Relaxed structures from a DFT study of the reaction CH3OH* → CH3* + OH* on Mo(110) precovered with 7.1 F per nm²

They can include metastable forms and reference structures, such as a clean host or a free molecule. Learned potentials proposed many of the starting structures, and made any amorphous part.

A slab (F8Mo64), relaxed in rev-vdW-DF2 with the first 32 atoms held:
72
Lattice="10.9074 0 0 -3.6358 10.2836 0 0 0 25" pbc="T T F"
Mo 0 0 6
Mo 2.727 0 6
Mo 5.454 0 6
Mo 8.181 0 6
Mo -0.909 2.571 6
Mo 1.818 2.571 6
Mo 4.545 2.571 6
Mo 7.272 2.571 6
Mo -1.818 5.142 6
Mo 0.909 5.142 6
Mo 3.636 5.142 6
Mo 6.363 5.142 6
Mo -2.727 7.713 6
Mo 0 7.713 6
Mo 2.727 7.713 6
Mo 5.454 7.713 6
Mo 0.909 1.285 8.226
Mo 3.636 1.285 8.226
Mo 6.363 1.285 8.226
Mo 9.089 1.285 8.226
Mo 0 3.856 8.226
Mo 2.727 3.856 8.226
Mo 5.454 3.856 8.226
Mo 8.181 3.856 8.226
Mo -0.909 6.427 8.226
Mo 1.818 6.427 8.226
Mo 4.545 6.427 8.226
Mo 7.272 6.427 8.226
Mo -1.818 8.998 8.226
Mo 0.909 8.998 8.226
Mo 3.636 8.998 8.226
Mo 6.363 8.998 8.226
Mo -2.725 7.712 10.449
Mo -0.003 7.701 10.445
Mo 5.454 7.7 10.437
Mo 1.811 10.274 10.448
Mo 2.722 0.014 10.459
Mo 8.174 0.018 10.472
Mo 10.895 0.018 10.479
Mo 4.571 2.541 10.489
Mo -0.889 2.562 10.47
Mo 1.83 2.565 10.493
Mo 7.271 2.564 10.489
Mo 0.908 5.15 10.493
Mo 3.624 5.143 10.475
Mo 6.367 5.136 10.454
Mo -1.823 5.157 10.457
Mo 2.736 7.702 10.476
Mo -1.736 9.039 12.521
Mo 8.252 3.785 12.592
Mo -0.166 3.863 12.633
Mo 5.404 4.005 12.644
Mo 4.732 6.428 12.647
Mo 7.244 6.617 12.644
Mo 0.895 8.927 12.555
Mo 3.566 8.958 12.596
Mo 6.452 9.018 12.583
Mo 1.059 1.297 12.723
Mo 8.98 1.26 12.67
Mo 3.58 1.374 12.683
Mo 2.908 3.848 12.664
Mo -0.854 6.328 12.691
Mo 1.643 6.425 12.682
Mo 6.375 1.054 12.756
F 10.277 0.316 14.084
F 0.621 2.755 14.222
F 6.822 3.724 14.162
F 2.288 5.15 14.22
F 8.611 6.437 14.25
F 3.95 7.591 14.205
F 4.896 1.096 14.286
F 7.732 1.217 14.363
